Relaxed structures from a DFT study of these cases:
- the reaction Hthd → C11H19O2* + H* (by C-H scission; Hthd = 2,2,6,6-tetramethyl-3,5-heptanedione (enol)) on bare Ru(0001)
- the reaction Hthd → thd* + H* (by O-H scission; Hthd = 2,2,6,6-tetramethyl-3,5-heptanedione (enol)) on bare Ru(0001)
- 2,2,6,6-tetramethyl-3,5-heptanedione (enol) adsorbed on bare Ru(0001)

They can include metastable forms and reference structures, such as a clean host or a free molecule. Learned potentials proposed many of the starting structures, and made any amorphous part.

A slab (C11H20O2Ru100), relaxed in r2SCAN+rVV10 with the first 50 atoms held:
133
Lattice="13.485 0 0 -6.7425 11.6784 0 0 0 30" pbc="T T F"
Ru 0 1.557 6
Ru 2.697 1.557 6
Ru 5.394 1.557 6
Ru 8.091 1.557 6
Ru 10.788 1.557 6
Ru -1.348 3.893 6
Ru 1.348 3.893 6
Ru 4.045 3.893 6
Ru 6.742 3.893 6
Ru 9.44 3.893 6
Ru -2.697 6.228 6
Ru 0 6.228 6
Ru 2.697 6.228 6
Ru 5.394 6.228 6
Ru 8.091 6.228 6
Ru -4.045 8.564 6
Ru -1.348 8.564 6
Ru 1.348 8.564 6
Ru 4.045 8.564 6
Ru 6.742 8.564 6
Ru -5.394 10.9 6
Ru -2.697 10.9 6
Ru 0 10.9 6
Ru 2.697 10.9 6
Ru 5.394 10.9 6
Ru 1.348 0.779 8.126
Ru 4.045 0.779 8.126
Ru 6.742 0.779 8.126
Ru 9.44 0.779 8.126
Ru 12.136 0.779 8.126
Ru 0 3.114 8.126
Ru 2.697 3.114 8.126
Ru 5.394 3.114 8.126
Ru 8.091 3.114 8.126
Ru 10.788 3.114 8.126
Ru -1.348 5.45 8.126
Ru 1.348 5.45 8.126
Ru 4.045 5.45 8.126
Ru 6.742 5.45 8.126
Ru 9.44 5.45 8.126
Ru -2.697 7.786 8.126
Ru 0 7.786 8.126
Ru 2.697 7.786 8.126
Ru 5.394 7.786 8.126
Ru 8.091 7.786 8.126
Ru -4.045 10.121 8.126
Ru -1.348 10.121 8.126
Ru 1.348 10.121 8.126
Ru 4.045 10.121 8.126
Ru 6.742 10.121 8.126
Ru 0 1.542 10.226
Ru 10.788 1.543 10.226
Ru 5.395 1.558 10.239
Ru -1.349 3.899 10.231
Ru -2.705 6.224 10.246
Ru 1.349 8.566 10.249
Ru 6.746 8.562 10.25
Ru -5.395 10.896 10.249
Ru 0.004 10.908 10.245
Ru 2.693 1.551 10.256
Ru 8.092 1.55 10.258
Ru 1.338 3.886 10.256
Ru 4.052 3.892 10.256
Ru 6.736 3.891 10.255
Ru 9.449 3.886 10.259
Ru 0.007 6.229 10.251
Ru 2.698 6.226 10.252
Ru 5.393 6.223 10.261
Ru 8.091 6.226 10.252
Ru -4.044 8.565 10.255
Ru -1.35 8.558 10.26
Ru 4.041 8.563 10.251
Ru -2.698 10.906 10.254
Ru 2.692 10.894 10.258
Ru 5.394 10.881 10.258
Ru 9.441 0.748 12.297
Ru 12.136 0.727 12.281
Ru 1.349 0.751 12.295
Ru 4.056 0.779 12.295
Ru 6.729 0.77 12.298
Ru 0.001 3.074 12.336
Ru 2.714 3.105 12.318
Ru 5.393 3.111 12.293
Ru 8.071 3.105 12.319
Ru 10.787 3.072 12.335
Ru 1.292 5.465 12.314
Ru 4.062 5.468 12.291
Ru 6.726 5.467 12.29
Ru 9.493 5.463 12.315
Ru -2.696 7.822 12.312
Ru 0.012 7.834 12.295
Ru 2.7 7.791 12.298
Ru 5.394 7.783 12.301
Ru 8.075 7.787 12.299
Ru -4.062 10.137 12.325
Ru -1.336 10.144 12.318
Ru 1.348 10.124 12.305
Ru 4.039 10.11 12.302
Ru 6.747 10.107 12.302
Ru -1.347 5.534 12.44
H -2.699 9.359 13.394
O -2.759 5.141 14.071
O 0.057 5.142 14.069
H 2.722 2.75 14.283
H 8.059 2.752 14.282
C -1.349 3.188 14.384
C -0.028 3.798 14.368
C 10.814 3.796 14.367
H 2.585 4.571 14.589
H 8.204 4.572 14.592
H 12.136 2.195 14.81
H 9.941 1.222 14.937
H 0.837 1.226 14.954
C 2.42 3.57 14.994
C 8.366 3.569 14.994
C 9.805 3.343 15.446
C 0.981 3.35 15.449
C 0.822 1.88 15.836
C 9.96 1.87 15.823
H 3.125 3.429 15.818
H 7.662 3.429 15.819
H -0.102 1.694 16.387
H 10.884 1.676 16.371
H 0.904 5.287 16.449
H 1.652 1.583 16.48
H 9.13 1.572 16.467
H 9.898 5.273 16.458
C 0.739 4.235 16.685
C 10.052 4.219 16.688
H -0.284 4.121 17.046
H 11.073 4.092 17.05
H 1.418 3.943 17.49
H 9.369 3.929 17.49
